Relaxed point defects in In2HfO5 (Pnma)

Each is one defect in a periodic cell, named by the atoms that it adds and removes. Nearby atoms may have rearranged, and its site needn't be the most stable one. Unless it was free, the lattice is the bulk crystal's, which may come from another functional.

O in place of one In atom (Hf16In31O81, charge -2, atomic moments summing to 0.9 μB), loosely relaxed in r2SCAN:
128
Lattice="7.367 -7.2586 0 7.367 7.2586 0 0 0 15.3227" pbc="T T T"
O 8.453 -0.923 0.003
O 6.227 4.352 0.007
O 6.241 -2.652 0.078
O 3.904 -0.911 0.764
O 11.394 -0.909 0.758
O 3.93 2.707 0.804
O 11.311 2.714 0.814
Hf 4.502 -2.712 1.139
Hf 11.979 0.908 1.102
Hf 11.888 -2.735 1.17
Hf 4.49 0.893 1.158
In 8.072 4.366 1.171
In 8.044 -2.77 1.398
In 7.942 0.853 1.424
O 7.742 6.629 1.91
O 10.116 -2.702 2.34
O 9.989 0.883 2.265
O 9.962 4.585 2.27
O 3.097 0.885 2.618
O 5.893 0.906 2.635
O 7.848 2.791 2.703
O 7.845 -1 2.751
O 5.69 4.65 2.777
O 7.84 -4.276 2.918
O 5.441 -2.665 2.865
O 12.824 0.914 2.875
O 7.876 6.591 3.248
In 9.792 -4.577 3.639
In 9.797 -0.893 3.631
In 9.823 2.728 3.603
In 2.631 -0.891 3.673
In 6.113 2.755 3.946
In 6.077 -4.526 3.969
In 6.13 -0.898 3.984
In 13.278 -0.855 4.073
O 9.256 0.953 4.836
O 4.216 2.754 4.9
O 9.327 4.59 4.853
O 9.417 -2.7 4.953
O 4.257 -0.894 5.015
O 11.433 -0.853 5.028
O 2.023 0.929 4.983
O 11.524 2.752 4.954
O 6.401 0.938 5.343
O 6.432 -2.696 5.391
O 13.752 0.932 5.415
O 6.378 4.588 5.377
In 11.671 -2.722 6.325
In 4.335 0.945 6.318
In 4.41 -2.704 6.366
In 11.737 0.961 6.385
Hf 8.182 4.569 6.448
Hf 8.177 -6.33 6.503
Hf 8.2 -2.707 6.482
Hf 8.177 0.931 6.465
O 8.001 -4.516 7.145
O 8.027 -0.887 7.125
O 7.998 2.753 7.09
O 8.007 6.366 7.138
O 4.733 2.731 7.63
O 4.747 -4.504 7.673
O 9.976 -2.718 7.731
O 4.742 -0.881 7.684
O 12.09 -0.891 7.664
O 2.606 0.927 7.707
O 9.972 0.949 7.675
O 9.983 4.553 7.656
O 6.698 -6.335 8.219
O 6.722 -2.698 8.21
O 6.729 0.926 8.185
O 6.709 4.549 8.179
Hf 6.544 -0.886 8.845
Hf 6.539 2.741 8.827
Hf 6.529 6.355 8.838
Hf 6.558 -4.514 8.856
In 2.976 -0.896 8.974
In 10.349 -0.898 8.995
In 3.008 2.733 9.01
In 10.342 2.752 8.984
O 0.951 -0.913 9.925
O 8.315 2.737 9.941
O 8.331 -4.521 9.952
O 8.33 -0.889 9.96
O 3.206 -2.731 10.374
O 10.557 -2.707 10.414
O 3.222 0.911 10.356
O 10.564 0.914 10.388
O 5.408 2.726 10.428
O 5.441 -4.527 10.463
O 5.455 -0.919 10.471
O 12.791 -0.916 10.452
In 1.31 0.913 11.323
In 8.656 0.911 11.34
In 8.644 4.564 11.338
In 8.637 -2.733 11.363
In 4.927 -2.729 11.688
In 4.921 0.893 11.674
In 12.312 0.898 11.665
In 4.914 4.518 11.684
O 1.912 -0.883 12.401
O 6.939 -6.375 12.529
O 9.203 -4.551 12.472
O 9.137 2.746 12.51
O 6.892 -2.75 12.611
O 9.092 -0.926 12.558
O 6.92 0.912 12.554
O 6.883 4.532 12.555
O 4.689 -4.582 12.998
O 4.723 -0.886 13.024
O 12.028 -0.901 12.997
O 4.681 2.667 13.006
In 6.727 -0.928 13.946
In 6.684 2.678 13.903
In 6.656 6.361 13.938
In 6.699 -4.585 13.973
Hf 2.848 -0.947 14.139
Hf 10.234 2.713 14.148
Hf 10.206 -0.931 14.197
Hf 2.812 2.737 14.192
O 3.52 -2.751 14.481
O 10.864 -2.726 14.521
O 10.701 0.894 14.545
O 3.235 0.895 14.605
O 8.429 5.823 14.936
O 8.433 -4.177 15.126
O 13.522 0.901 15.137
O 8.45 2.617 15.246
O 6.266 0.861 15.272

Hf in place of one O atom (Hf17In32O79, charge +2), loosely relaxed in r2SCAN:
128
Lattice="7.367 -7.2586 0 7.367 7.2586 0 0 0 15.3227" pbc="T T T"
O 6.264 0.911 0.062
O 11.795 -0.893 0.385
O 11.797 2.705 0.386
O 4.243 -0.926 0.578
O 4.228 2.737 0.591
Hf 4.494 -2.757 1.135
Hf 11.86 -2.688 1.136
Hf 4.59 0.905 1.098
Hf 11.841 0.906 1.099
In 7.986 -2.616 1.185
In 8.145 0.907 1.224
In 7.983 4.429 1.185
In 7.837 -6.351 1.287
O 10 -2.356 2.099
O 10.001 4.173 2.099
O 10.113 0.909 2.261
O 7.71 -4.455 2.569
O 7.711 6.274 2.569
O 7.759 -0.817 2.672
O 13.012 0.908 2.701
O 7.763 2.636 2.673
O 5.468 -2.697 2.843
O 5.47 4.512 2.842
O 5.277 0.909 2.967
In 9.74 -4.163 3.278
In 2.374 -1.276 3.273
In 9.766 -0.825 3.654
In 9.769 2.645 3.655
In 6.073 -4.553 3.948
In 13.441 -0.892 3.95
In 6.206 -1.032 4.067
In 6.207 2.845 4.065
Hf 3.72 0.908 4.339
O 9.226 -2.633 4.753
O 1.835 0.913 4.837
O 9.263 0.91 4.829
O 9.229 4.454 4.753
O 11.53 -0.868 4.934
O 11.531 2.686 4.935
O 4.317 -0.828 5.205
O 4.314 2.647 5.2
O 6.449 -6.351 5.35
O 6.435 -2.819 5.389
O 6.431 0.91 5.373
O 6.436 4.632 5.388
In 11.8 0.91 6.335
In 4.46 -2.779 6.411
In 11.828 -2.664 6.411
Hf 8.204 -6.35 6.501
Hf 8.256 -2.724 6.481
Hf 8.281 0.909 6.505
Hf 8.257 4.541 6.48
O 7.856 -0.901 7.034
In 4.842 0.907 6.98
O 7.858 2.718 7.035
O 8.194 -4.537 7.2
O 8.189 6.353 7.197
O 4.808 -4.568 7.645
O 10.017 -2.615 7.635
O 12.174 -0.873 7.644
O 2.76 0.906 7.648
O 10.018 4.432 7.636
O 10.004 0.909 7.66
O 4.779 -1.058 7.873
O 4.776 2.873 7.873
O 6.771 -6.35 8.148
O 6.831 -2.753 8.22
O 6.826 4.569 8.218
O 6.625 0.909 8.27
Hf 6.587 -4.554 8.849
Hf 6.587 6.369 8.848
Hf 6.649 -0.961 8.922
Hf 6.649 2.777 8.923
In 2.906 -0.929 8.959
In 10.466 -0.902 9.044
In 2.901 2.744 8.957
In 10.464 2.718 9.044
O 8.425 -0.893 9.927
O 8.425 2.712 9.928
O 8.312 -4.554 10.003
O 0.947 -0.889 10
O 5.362 -4.518 10.387
O 10.557 -2.773 10.387
O 3.194 -2.672 10.387
O 12.727 -0.928 10.385
O 3.22 0.906 10.366
O 10.574 0.908 10.394
O 5.602 -0.916 10.58
O 5.602 2.727 10.58
In 8.638 0.908 11.347
In 8.649 -2.757 11.379
In 1.304 0.908 11.372
In 8.653 4.572 11.379
In 4.93 -2.702 11.631
In 4.938 0.905 11.639
In 12.323 0.906 11.596
In 4.926 4.511 11.63
O 6.861 -6.353 12.525
O 9.148 -4.57 12.547
O 1.782 -0.875 12.546
O 9.1 -0.921 12.499
O 9.099 2.736 12.5
O 6.866 -2.756 12.575
O 6.895 0.906 12.627
O 6.866 4.568 12.573
O 4.612 -4.541 12.957
O 11.978 -0.908 12.956
O 4.606 -0.84 13.079
O 4.606 2.65 13.082
In 6.659 -0.913 13.911
In 6.663 2.727 13.907
In 6.618 -4.538 13.954
In 6.616 6.345 13.955
Hf 10.242 -0.906 14.099
Hf 10.243 2.718 14.099
Hf 2.824 -0.878 14.212
Hf 2.824 2.688 14.213
O 3.008 -2.726 14.743
O 10.374 -2.721 14.741
O 10.319 0.906 14.812
O 2.893 0.905 15.071
O 8.385 -0.868 15.236
O 13.624 0.904 15.189
O 8.387 2.682 15.237
O 8.347 -4.501 15.292
O 6.238 -2.655 15.26
O 0.979 -0.95 15.289
O 6.235 4.462 15.26

Hf in place of one O atom (Hf17In32O79, charge +4), loosely relaxed in r2SCAN:
128
Lattice="7.367 -7.2586 0 7.367 7.2586 0 0 0 15.3227" pbc="T T T"
O 6.286 -2.734 0.03
O 13.631 0.933 0.032
O 8.426 -0.963 0.059
O 6.32 0.93 0.081
O 8.437 2.849 0.058
O 11.679 -0.901 0.518
O 3.929 -0.863 0.737
O 3.955 2.695 0.671
O 11.493 2.735 0.7
Hf 4.515 -2.684 1.138
Hf 11.839 -2.742 1.115
Hf 4.551 0.926 1.132
Hf 11.86 0.905 1.204
In 8.132 0.907 1.299
In 8.03 -6.344 1.367
In 8.021 -2.698 1.367
In 7.963 4.543 1.41
O 10.095 -2.639 2.247
O 2.672 0.913 2.329
O 10.063 4.511 2.286
O 10.106 0.886 2.365
O 7.865 -4.508 2.681
O 7.843 -0.853 2.737
O 7.864 2.665 2.741
O 5.716 4.542 2.679
O 7.879 6.367 2.733
O 5.632 -2.702 2.766
O 13.021 0.892 2.808
O 5.46 0.926 2.859
In 9.833 -4.499 3.546
In 2.474 -0.951 3.596
In 9.81 -0.886 3.615
In 9.79 2.733 3.631
In 6.12 -4.541 3.908
In 6.1 -0.908 3.908
In 13.495 -0.913 3.932
In 6.125 2.76 3.912
O 9.279 -2.684 4.735
O 4.2 2.893 4.845
O 4.207 -1.026 4.942
O 11.571 -0.901 4.878
O 11.533 2.654 4.851
O 9.312 4.521 4.9
O 9.341 0.839 5.004
O 2.119 1.018 5.053
O 6.355 0.921 5.327
O 6.413 4.597 5.339
O 6.511 -6.271 5.396
O 6.414 -2.87 5.352
In 4.203 0.98 5.814
In 4.327 -2.9 6.213
In 11.531 0.854 6.19
Hf 8.193 -2.641 6.287
In 11.794 -2.608 6.334
Hf 8.113 -6.275 6.508
Hf 8.067 0.85 6.484
Hf 8.13 4.55 6.454
O 7.799 2.688 7.08
O 8.019 6.4 7.121
O 8.217 -4.372 7.225
O 7.594 -0.97 7.155
O 9.957 -2.236 7.478
O 12.193 -0.696 7.609
O 3.229 0.212 7.597
O 12.006 2.432 7.575
O 9.958 4.327 7.622
O 9.756 0.874 7.747
O 4.346 2.813 7.716
O 5.482 -2.454 8.085
O 6.615 4.588 8.204
O 6.263 0.886 8.265
O 7.069 -6.139 8.488
Hf 6.252 -4.325 8.718
Hf 13.908 -0.778 8.802
In 9.688 -3.773 8.873
Hf 6.722 2.786 8.868
In 2.852 -1.395 9.016
Hf 6.606 -1.017 8.956
Hf 4.245 1.247 9.006
In 10.331 2.596 9.017
In 10.452 -0.687 9.068
O 7.663 -2.997 9.486
O 2.512 1.638 9.94
O 4.822 -0.462 10.013
O 8.306 2.763 10.002
O 8.31 6.231 9.969
O 8.162 -0.539 10.09
O 5.309 2.526 10.314
O 10.413 -2.456 10.406
O 12.722 -0.863 10.376
O 5.459 -4.586 10.453
O 3.184 -2.921 10.467
O 10.524 0.977 10.474
In 1.208 0.81 11.396
In 8.599 4.558 11.445
In 8.501 -2.53 11.463
In 8.583 1.01 11.471
In 4.863 4.622 11.63
In 12.311 0.891 11.659
In 4.808 -2.91 11.863
In 4.868 0.962 12.073
O 9.042 -4.491 12.391
O 1.925 -0.893 12.438
O 6.879 -6.416 12.623
O 9.022 2.784 12.632
O 6.817 4.636 12.557
O 6.788 -2.784 12.651
O 8.933 -0.818 12.658
O 6.851 1.006 12.734
O 4.752 -0.986 12.936
O 11.92 -0.838 12.992
O 4.63 2.921 12.958
O 11.966 2.539 13.076
In 6.656 -4.586 14.014
In 6.736 -0.934 13.999
In 6.73 2.833 13.972
In 6.555 6.369 14.045
Hf 10.129 -4.531 14.084
Hf 2.816 -0.892 14.205
Hf 10.21 -0.876 14.183
Hf 10.185 2.732 14.248
O 3.524 0.925 14.268
O 3.447 -2.703 14.472
O 10.507 -2.722 14.636
O 10.295 0.914 14.913
O 8.445 -4.623 15.26
O 1.059 -0.888 15.261
O 6.259 4.524 15.281

Hf in place of one O atom (Hf17In32O79, charge +6), loosely relaxed in r2SCAN:
128
Lattice="7.367 -7.2586 0 7.367 7.2586 0 0 0 15.3227" pbc="T T T"
O 6.277 0.905 0.04
O 11.688 -0.947 0.479
O 11.684 2.758 0.479
Hf 11.848 -2.772 1.135
Hf 4.48 -2.676 1.131
Hf 4.635 0.904 1.111
Hf 11.813 0.906 1.054
In 7.988 -2.653 1.21
In 8.117 0.907 1.231
In 7.987 4.46 1.208
In 7.736 -6.35 1.282
O 3.797 -0.789 1.654
O 3.802 2.597 1.662
O 10.018 -2.372 2.188
O 10.101 0.905 2.246
O 10.016 4.179 2.185
O 7.984 -4.592 2.626
O 7.75 -0.855 2.633
O 13.135 0.91 2.575
O 7.747 2.664 2.632
O 7.987 6.412 2.628
O 5.693 -2.978 2.681
O 5.699 4.797 2.68
O 5.453 0.896 2.98
In 9.811 -4.076 3.48
In 2.444 -1.379 3.476
In 9.758 -0.782 3.645
In 9.758 2.587 3.645
In 6.154 -4.655 3.925
In 6.253 -1.364 3.937
In 13.524 -0.779 3.924
In 6.257 3.186 3.939
Hf 4.322 0.906 4.542
O 2.269 0.917 4.596
O 4.212 -1.165 4.711
O 4.223 2.978 4.71
O 9.205 -2.53 4.807
O 9.032 0.904 4.812
O 9.197 4.337 4.803
O 11.55 -0.77 4.885
O 11.548 2.59 4.886
O 6.63 -6.346 5.229
O 6.416 -2.92 5.381
O 6.416 4.744 5.38
O 5.949 0.9 5.628
Hf 1.034 0.911 6.327
In 11.82 0.912 6.311
In 4.413 -2.889 6.358
In 11.783 -2.545 6.357
Hf 8.242 -2.669 6.533
Hf 8.24 4.488 6.531
Hf 8.276 0.909 6.602
O 7.581 2.674 6.95
O 8.291 -4.544 7.031
O 0.922 -0.894 7.025
O 7.59 -0.855 6.958
In 4.806 0.911 7.39
O 4.829 -4.626 7.609
O 9.997 -2.479 7.625
O 12.197 -0.807 7.608
O 2.751 0.91 7.642
O 9.994 4.302 7.626
O 9.967 0.913 7.667
O 4.73 -1.176 7.84
O 4.73 2.997 7.838
O 6.942 -6.348 8.004
O 6.938 -2.801 8.266
O 6.939 4.62 8.263
O 6.614 0.91 8.51
Hf 6.585 -4.61 8.792
Hf 6.585 6.43 8.79
In 2.874 -1.003 8.972
Hf 6.629 -1.022 8.975
In 2.875 2.822 8.97
Hf 6.629 2.842 8.974
In 10.5 -0.882 9.091
In 10.502 2.706 9.095
O 8.402 -0.897 9.948
O 8.401 2.717 9.948
O 8.302 -4.56 9.958
O 0.935 -0.881 9.956
O 5.327 -4.555 10.321
O 12.694 -0.886 10.319
O 3.223 0.908 10.312
O 3.156 -2.694 10.392
O 10.523 -2.746 10.39
O 10.532 0.91 10.417
O 5.52 -0.954 10.582
O 5.519 2.768 10.58
In 8.603 -2.724 11.34
In 1.262 0.907 11.253
In 8.602 4.536 11.341
In 8.625 0.906 11.364
In 4.894 -2.718 11.635
In 4.899 0.905 11.65
In 12.283 0.905 11.592
In 4.894 4.53 11.633
O 6.844 -6.353 12.472
O 9.071 -4.578 12.481
O 1.704 -0.868 12.48
O 6.844 -2.774 12.571
O 9.037 -0.959 12.565
O 6.877 0.904 12.595
O 9.035 2.77 12.565
O 6.842 4.585 12.571
O 4.593 -4.497 12.945
O 11.959 -0.95 12.944
O 4.579 -0.822 13.118
O 4.58 2.633 13.116
In 6.745 -0.914 13.836
In 6.743 2.72 13.836
In 6.604 -4.567 13.857
In 6.599 6.375 13.859
Hf 10.245 -0.972 14.145
Hf 2.731 -0.837 14.092
Hf 2.734 2.649 14.091
Hf 10.246 2.781 14.143
O 10.47 0.905 14.632
O 10.528 -2.866 14.764
O 3.158 -2.583 14.762
O 3.188 0.906 14.939
O 13.546 0.907 15.124
O 8.286 -4.525 15.235
O 8.282 6.332 15.235
O 6.176 -2.437 15.307
O 8.457 -0.892 15.271
O 8.457 2.7 15.27
O 6.173 4.241 15.309

Hf in place of one O atom (Hf17In32O79, charge +5, atomic moments summing to 0.7 μB), loosely relaxed in r2SCAN:
128
Lattice="7.367 -7.2586 0 7.367 7.2586 0 0 0 15.3227" pbc="T T T"
O 6.292 -2.726 0.031
O 13.63 0.929 0.03
O 8.428 -0.962 0.057
O 6.327 0.929 0.084
O 8.438 2.86 0.058
O 11.669 -0.901 0.525
O 3.929 -0.857 0.727
O 3.944 2.69 0.667
O 11.503 2.74 0.69
Hf 4.515 -2.681 1.135
Hf 11.834 -2.745 1.11
Hf 4.557 0.929 1.13
Hf 11.855 0.907 1.203
In 8.131 0.908 1.301
In 8.023 -6.345 1.374
In 8.024 -2.695 1.367
In 7.958 4.542 1.412
O 10.091 -2.644 2.25
O 2.671 0.906 2.338
O 10.059 4.514 2.282
O 10.102 0.891 2.365
O 7.864 -4.505 2.68
O 7.841 -0.857 2.738
O 7.862 2.664 2.74
O 5.708 4.535 2.678
O 7.874 6.362 2.733
O 5.622 -2.701 2.769
O 13.019 0.892 2.804
O 5.463 0.924 2.858
In 9.83 -4.498 3.55
In 2.468 -0.959 3.602
In 9.808 -0.885 3.617
In 9.786 2.733 3.633
In 6.11 -4.542 3.903
In 6.095 -0.909 3.904
In 13.481 -0.918 3.925
In 6.119 2.759 3.91
O 9.293 -2.684 4.749
O 4.199 2.889 4.846
O 4.208 -1.039 4.94
O 11.567 -0.904 4.879
O 11.525 2.655 4.852
O 9.306 4.521 4.898
O 9.333 0.835 5.004
O 2.113 1.01 5.063
O 6.345 0.914 5.33
O 6.409 4.597 5.339
O 6.501 -6.269 5.39
O 6.412 -2.886 5.356
In 4.192 0.966 5.812
In 4.324 -2.905 6.219
In 11.52 0.852 6.19
Hf 8.188 -2.642 6.287
In 11.788 -2.609 6.335
Hf 8.095 -6.275 6.507
Hf 8.06 0.848 6.483
Hf 8.126 4.548 6.456
O 7.801 2.686 7.083
O 8.021 6.399 7.124
O 8.227 -4.374 7.228
O 7.596 -0.972 7.161
O 9.954 -2.224 7.478
O 12.191 -0.695 7.609
O 3.267 0.168 7.595
O 12.009 2.429 7.577
O 9.957 4.318 7.618
O 4.326 2.817 7.724
O 9.75 0.877 7.75
O 5.481 -2.454 8.087
O 6.605 4.586 8.205
O 6.255 0.888 8.266
O 7.061 -6.139 8.49
Hf 6.251 -4.322 8.726
Hf 13.904 -0.78 8.8
In 9.689 -3.775 8.869
Hf 6.733 2.791 8.877
In 2.865 -1.403 9.011
Hf 6.6 -1.015 8.959
Hf 4.235 1.249 9.005
In 10.335 2.596 9.017
In 10.447 -0.686 9.066
O 7.671 -3.001 9.499
O 2.492 1.63 9.912
O 4.819 -0.454 10.027
O 8.315 2.771 10.009
O 8.323 6.231 9.957
O 8.151 -0.53 10.092
O 5.321 2.501 10.325
O 10.417 -2.457 10.408
O 12.733 -0.87 10.383
O 5.455 -4.579 10.457
O 3.193 -2.919 10.476
O 10.53 0.975 10.475
In 1.199 0.813 11.38
In 8.609 4.572 11.446
In 8.505 -2.53 11.469
In 8.594 1.016 11.48
In 4.867 4.632 11.635
In 12.315 0.89 11.659
In 4.813 -2.913 11.869
In 4.885 0.974 12.078
O 9.048 -4.497 12.375
O 1.939 -0.871 12.427
O 6.882 -6.413 12.621
O 9.031 2.796 12.63
O 6.826 4.643 12.561
O 6.792 -2.786 12.662
O 8.936 -0.822 12.658
O 6.863 1.017 12.741
O 4.766 -0.977 12.918
O 4.633 2.927 12.95
O 11.926 -0.838 12.994
O 11.972 2.537 13.079
In 6.65 -4.586 14.022
In 6.741 -0.932 14.001
In 6.738 2.842 13.972
In 6.555 6.372 14.047
Hf 10.124 -4.532 14.08
Hf 2.813 -0.885 14.201
Hf 10.212 -0.876 14.182
O 3.543 0.928 14.236
Hf 10.187 2.737 14.25
O 3.458 -2.695 14.45
O 10.512 -2.725 14.624
O 10.297 0.918 14.91
O 8.443 -4.632 15.259
O 1.059 -0.881 15.258
O 6.257 4.525 15.282

Hf in place of one In atom (Hf17In31O80, charge +1), loosely relaxed in r2SCAN:
128
Lattice="7.367 -7.2586 0 7.367 7.2586 0 0 0 15.3227" pbc="T T T"
O 8.423 -0.861 0.006
O 8.423 2.676 0.005
O 8.427 -4.691 0.12
O 1.061 -0.751 0.119
O 4.357 -0.923 0.512
O 11.744 -0.912 0.494
O 4.354 2.74 0.513
O 11.74 2.727 0.497
Hf 11.886 0.907 1.14
Hf 4.533 -2.729 1.18
Hf 11.901 -2.714 1.18
Hf 4.459 0.909 1.159
In 8.141 -2.695 1.294
In 8.083 0.909 1.305
In 8.144 4.512 1.293
Hf 7.878 -6.349 1.413
O 2.61 0.909 2.186
O 10.131 -2.709 2.31
O 10.21 0.91 2.326
O 10.131 4.529 2.31
O 13.317 0.908 2.567
O 7.896 -4.53 2.73
O 7.887 -0.873 2.724
O 7.886 2.692 2.723
O 7.899 6.348 2.729
O 5.637 -2.711 2.795
O 5.531 0.91 2.806
O 5.638 4.531 2.794
In 9.82 -4.514 3.7
In 2.455 -0.921 3.699
In 9.812 -0.896 3.705
In 9.809 2.72 3.705
In 6.155 -4.494 3.985
In 6.126 -0.887 3.968
In 13.528 -0.946 3.985
In 6.123 2.709 3.967
O 1.956 0.911 4.844
O 9.315 -2.705 4.876
O 4.197 -0.907 4.931
O 11.594 -0.885 4.893
O 9.314 0.911 4.874
O 4.195 2.728 4.932
O 11.59 2.705 4.895
O 9.314 4.528 4.876
O 13.809 0.909 5.301
O 6.437 -2.706 5.363
O 6.438 0.91 5.355
O 6.436 4.522 5.364
In 11.782 0.91 6.344
In 4.404 -2.715 6.35
In 11.77 -2.724 6.35
In 4.409 0.909 6.356
Hf 8.202 -6.35 6.471
Hf 8.202 -2.714 6.502
Hf 8.198 0.909 6.496
Hf 8.202 4.532 6.501
O 8.021 -4.538 7.128
O 8.019 6.356 7.127
O 8.039 -0.902 7.159
O 8.039 2.72 7.16
O 4.739 -4.524 7.628
O 4.737 -0.905 7.647
O 12.107 -0.915 7.627
O 4.735 2.724 7.648
O 9.992 -2.725 7.682
O 2.619 0.907 7.678
O 10.005 0.909 7.671
O 9.993 4.542 7.681
O 6.678 -6.35 8.138
O 6.708 -2.721 8.186
O 6.689 0.909 8.163
O 6.707 4.537 8.186
Hf 6.539 -4.54 8.824
Hf 6.537 -0.902 8.834
Hf 6.536 2.718 8.834
Hf 6.54 6.357 8.824
In 2.968 -0.905 8.985
In 10.337 -0.904 8.976
In 2.965 2.72 8.985
In 10.335 2.721 8.976
O 8.294 -4.544 9.971
O 0.928 -0.901 9.97
O 8.297 -0.899 9.964
O 8.295 2.713 9.965
O 5.402 -4.539 10.433
O 3.156 -2.712 10.399
O 10.522 -2.734 10.399
O 5.402 -0.893 10.444
O 12.768 -0.91 10.432
O 3.142 0.906 10.431
O 10.531 0.907 10.39
O 5.402 2.702 10.444
In 8.598 -2.703 11.348
In 8.599 4.514 11.349
In 1.216 0.905 11.357
In 8.604 0.904 11.359
In 4.921 -2.721 11.613
In 4.911 0.905 11.638
In 12.274 0.904 11.62
In 4.92 4.528 11.611
O 9.135 -0.901 12.528
O 9.134 2.711 12.528
O 6.826 -6.353 12.572
O 8.966 -4.518 12.624
O 6.844 -2.674 12.576
O 1.601 -0.929 12.622
O 6.836 0.905 12.604
O 6.844 4.484 12.575
O 4.638 -4.509 13.028
O 4.571 -0.944 13.018
O 12.006 -0.938 13.028
O 4.569 2.755 13.019
In 6.715 -4.519 13.932
In 6.719 6.331 13.931
In 6.625 -0.898 14.018
In 6.626 2.709 14.017
Hf 10.243 -0.913 14.144
Hf 10.243 2.729 14.145
Hf 2.841 -0.915 14.164
Hf 2.841 2.73 14.165
O 3.124 0.907 14.712
O 10.432 0.908 14.788
O 2.913 -2.723 14.88
O 10.28 -2.719 14.88
O 6.368 -2.749 15.31
O 6.276 0.907 15.319
O 13.722 0.906 15.285
O 6.368 4.561 15.309

In in place of one O atom (Hf16In33O79, charge +1), loosely relaxed in r2SCAN:
128
Lattice="7.367 -7.2586 0 7.367 7.2586 0 0 0 15.3227" pbc="T T T"
O 8.324 2.701 0.032
O 6.337 4.601 0.034
O 6.346 -2.742 0.077
O 8.411 -0.89 0.126
O 13.653 0.942 0.1
O 11.722 -0.883 0.497
O 11.689 2.714 0.474
O 4.318 2.755 0.529
O 4.155 -0.928 0.638
Hf 4.576 0.904 1.093
Hf 4.5 -2.745 1.172
Hf 11.884 -2.691 1.177
Hf 11.799 0.918 1.199
In 8.165 -2.743 1.308
In 8.102 4.532 1.306
In 8.084 -6.332 1.374
In 7.973 0.897 1.386
O 2.79 0.945 2.221
O 10.135 -2.711 2.328
O 10.061 0.897 2.324
O 10.087 4.481 2.298
O 7.889 -4.524 2.69
O 5.761 0.879 2.679
O 7.902 6.337 2.691
O 5.544 -2.766 2.826
O 7.879 -0.98 2.784
O 12.968 0.892 2.798
O 7.868 2.736 2.76
O 5.611 4.552 2.797
In 2.485 -0.92 3.64
In 9.845 -4.557 3.653
In 9.804 -0.93 3.695
In 9.794 2.711 3.681
In 6.131 -4.574 3.941
In 6.123 -0.955 3.941
In 13.512 -0.903 3.94
In 6.109 2.706 3.938
O 1.885 0.876 4.732
O 9.38 -2.743 4.894
O 4.228 -0.931 4.9
O 11.568 -0.89 4.928
O 9.344 0.884 4.888
O 11.552 2.646 4.889
O 4.216 2.681 4.858
O 9.403 4.526 4.893
O 6.457 0.852 5.293
O 6.433 4.604 5.321
O 6.437 -2.875 5.359
O 13.809 0.887 5.357
In 4.314 -2.848 6.217
In 11.732 -2.672 6.24
In 11.74 0.875 6.319
Hf 8.227 -6.4 6.393
In 4.587 0.84 6.372
Hf 8.151 4.476 6.437
Hf 8.169 -2.741 6.457
Hf 8.223 0.866 6.466
O 7.79 -0.92 7.044
O 7.776 2.648 7.015
O 8.406 -4.586 7.127
O 8.176 6.314 7.111
O 2.787 0.693 7.509
O 4.782 2.845 7.479
O 4.732 -4.629 7.6
O 9.986 -2.515 7.62
O 4.723 -1.217 7.639
O 9.925 4.262 7.605
O 12.163 -0.866 7.694
O 9.934 0.854 7.685
O 6.862 -6.322 8.089
O 6.901 -2.86 8.215
O 6.897 4.578 8.208
O 6.361 0.86 8.267
In 2.778 2.709 8.477
In 2.822 -1.184 8.692
Hf 6.499 -1.019 8.79
Hf 6.511 2.762 8.79
Hf 6.569 6.397 8.77
Hf 6.427 -4.602 8.859
In 10.326 -0.904 9.052
In 10.352 2.615 9.051
O 8.246 -0.907 9.943
O 1.053 -0.775 9.901
O 8.279 2.608 9.9
O 7.933 -4.615 10.212
O 5.116 -4.62 10.343
O 3.094 -2.761 10.352
O 5.601 3.367 10.418
O 5.529 -1.319 10.481
O 13.017 -0.629 10.492
O 10.462 0.82 10.465
O 10.545 -2.411 10.7
In 3.706 2.464 10.914
In 8.501 0.888 11.339
In 8.535 -2.7 11.35
In 1.033 0.882 11.388
In 8.616 4.562 11.351
In 4.889 -2.941 11.682
In 12.218 0.966 11.705
In 5.083 4.954 11.736
In 4.884 0.265 11.755
O 9.389 -4.617 12.376
O 1.913 -0.786 12.431
O 8.989 2.718 12.545
O 6.77 0.871 12.594
O 6.803 -6.301 12.733
O 6.895 -2.923 12.667
O 8.88 -0.901 12.677
O 7.004 4.769 12.694
O 11.934 -0.728 13.099
O 11.89 2.672 13.055
O 4.648 3.242 13.062
O 4.701 -1.308 13.167
In 6.618 2.76 13.934
In 6.783 -0.994 14.004
In 6.589 -4.56 14.125
Hf 2.833 -0.904 14.174
Hf 10.158 -0.896 14.195
Hf 10.1 2.711 14.186
Hf 2.923 2.758 14.168
In 6.615 6.446 14.152
O 3.469 0.914 14.456
O 2.895 -2.742 14.839
O 10.257 -2.687 14.918
O 10.293 0.91 14.868
O 6.3 0.857 15.247
O 8.494 -4.642 15.254
O 1.107 -0.765 15.303
